Relaxed surfaces of Cu4B9Se9 (P-1)

Miller indices refer to the conventional cell with roughly a = 10.8 Å, b = 11.4 Å, c = 10.9 Å, alpha = 55.1°, beta = 58.8°, gamma = 55.0°. A slab's termination, or an adsorbate's site, needn't be the most stable one. Unless it was free, the lattice is the bulk crystal's, which may come from another functional.

A (111) slab (36 B, 16 Cu and 36 Se atoms), relaxed in r2SCAN:
88
Lattice="10.2529 0 0 -4.7784 9.1253 0 0 0 31.7564" pbc="T T F"
Se 1.167 1.813 7.204
Se 4.789 6.697 7.479
Cu -2.525 8.928 7.51
Se -1.007 7.234 7.734
Se -1.657 3.255 8.224
Cu 5.327 8.843 8.182
Cu -3.217 6.658 8.339
Se 6.406 0.015 8.369
Se 4.715 3.507 8.522
B -0.251 1.958 8.584
Cu 2.918 1.835 8.811
B 5.182 5.425 8.894
B -0.187 8.626 8.855
B 6.71 1.245 9.917
B 7.547 2.832 9.876
B 5.785 2.762 10.026
Se -0.218 0.89 10.263
Se 3.734 0.315 10.484
Se 6.244 5.852 10.523
B 8.207 1.511 10.825
B 5.362 1.373 11.045
B 6.667 3.932 10.995
B 8.19 3.173 11.491
B 6.868 0.593 11.565
B 5.338 3.009 11.737
Se -0.484 4.331 11.968
Se 2.421 7.786 12.077
B 7.781 1.759 12.501
Se 3.58 3.703 12.475
B 6.853 3.242 12.626
B 6.016 1.68 12.673
B 3.618 8.227 13.638
B -1.174 4.887 13.701
Se 9.001 0.997 13.868
B 3.591 2.541 14.095
Se 4.964 6.923 14.226
Se 5.003 1.177 14.31
Se 7.26 4.289 14.287
Cu 1.701 7.593 14.337
Cu 4.233 4.637 14.596
Se -0.322 6.306 14.818
Cu 0.548 4.143 14.953
Se 1.916 2.292 15.138
Cu 8.587 2.666 15.506
Cu 5.774 7.638 16.251
Se 2.192 8.013 16.618
Cu 3.56 6.162 16.804
Se 4.43 3.998 16.938
Cu -0.125 5.667 17.16
Se 3.884 0.002 17.447
Cu 2.407 2.712 17.42
Se -0.856 3.382 17.531
Se 7.101 6.016 17.469
B 0.518 7.763 17.661
Se 10.139 0.182 17.889
B 0.491 2.078 18.118
B 5.283 5.418 18.056
B -2.745 7.062 19.131
B -1.908 8.625 19.083
Se 0.528 6.602 19.281
B -3.673 8.546 19.256
Se 1.688 2.519 19.679
Se 4.593 5.974 19.789
B -1.23 7.296 20.02
B 2.019 0.587 20.192
B 6.171 7.132 20.265
B -1.254 8.931 20.712
B -2.558 6.373 20.761
B -4.099 8.794 20.931
Se -2.136 4.453 21.233
Se 5.153 0.864 21.272
Se 9.104 0.289 21.493
B -1.677 7.543 21.73
B -2.602 9.06 21.839
B -3.439 7.473 21.881
B 4.296 1.679 22.901
B -1.074 4.88 22.862
Cu 1.19 8.47 22.945
Se -0.607 6.798 23.234
B 4.359 8.347 23.173
Se 2.481 1.165 23.387
Cu 7.326 3.647 23.417
Se 5.766 7.05 23.533
Cu 9.034 1.462 23.574
Se 5.115 3.07 24.023
Cu 6.634 1.377 24.247
Se -0.681 3.608 24.277
Se 2.941 8.492 24.552

A (001) slab (36 B, 16 Cu and 36 Se atoms), relaxed in r2SCAN:
88
Lattice="10.2529 0 0 4.5136 9.8179 0 0 0 32.9854" pbc="T T F"
Se 12.223 4.863 7.339
Cu 12.514 7.008 8.062
B 3.113 4.338 8.851
Se 13.288 8.887 9.061
Se 5.924 1.071 9.195
Se 4.909 5.172 9.185
Cu 11.673 5.327 9.673
Se 2.445 2.955 10.103
B 11.862 9.762 10.094
Cu 3.625 6.965 10.291
Cu 9.928 8.858 10.261
Se 8.595 3.907 10.419
B 5.598 2.322 10.764
B 5.334 4.076 10.811
Se 10.278 6.69 10.944
B 8.607 5.705 11.14
B 4.046 2.989 11.323
B 6.894 3.412 11.334
Se 7.869 0.441 11.952
Se 7.099 6.455 12.137
B 4.795 1.632 12.188
B 6.551 1.91 12.171
B 4.399 4.443 12.271
B 6.151 4.708 12.26
Se 8.38 9.694 12.307
Se 3.175 5.994 12.475
B 4.059 2.929 13.11
B 6.894 3.353 13.133
B 2.37 0.528 13.459
Se 5.202 9.31 13.527
B 5.614 2.257 13.621
B 5.345 4.013 13.691
Se 2.317 2.434 14.005
Cu 11.931 9.197 14.031
B 3.76 6.459 14.342
Se 8.491 3.354 14.371
Cu 5.687 7.318 14.696
Cu 9.632 0.379 15.209
Se 6.077 1.063 15.158
Se 4.957 5.159 15.316
Se 12.669 7.48 15.362
B 7.874 1.88 15.478
Cu 3 0.829 15.641
Se 7.658 8.232 15.823
Se 8.766 1.288 17.163
Cu 13.424 8.691 17.345
B 8.55 7.64 17.508
Se 3.754 2.04 17.623
Se 11.466 4.361 17.669
Se 10.346 8.457 17.828
Cu 6.791 9.141 17.777
Cu 10.736 2.202 18.289
B 2.411 3.062 18.644
Se 7.933 6.166 18.614
Cu 4.492 0.323 18.955
Se 3.854 7.086 18.981
B 11.078 5.507 19.295
B 10.809 7.263 19.365
Se 0.969 0.211 19.459
B 14.053 8.992 19.526
B 9.529 6.167 19.853
B 12.364 6.591 19.876
Se 2.995 3.526 20.51
B 10.272 4.812 20.726
B 12.024 5.077 20.715
Se 12.557 9.644 20.678
Se 9.325 3.065 20.849
B 9.872 7.61 20.814
B 11.629 7.888 20.798
Se 8.554 9.079 21.033
B 9.53 6.108 21.651
B 12.377 6.531 21.662
B 7.816 3.816 21.845
Se 6.145 2.83 22.041
B 11.089 5.444 22.175
B 10.825 7.198 22.221
Se 7.829 5.613 22.567
Cu 6.495 0.663 22.724
Cu 2.546 2.555 22.694
Se 3.726 6.565 22.882
B 9.075 9.576 22.892
Cu 4.751 4.193 23.312
Se 11.515 4.348 23.8
Se 10.5 8.449 23.791
Se 3.136 0.633 23.925
B 3.057 5.182 24.135
Cu 3.91 2.513 24.924
Se 4.2 4.657 25.647
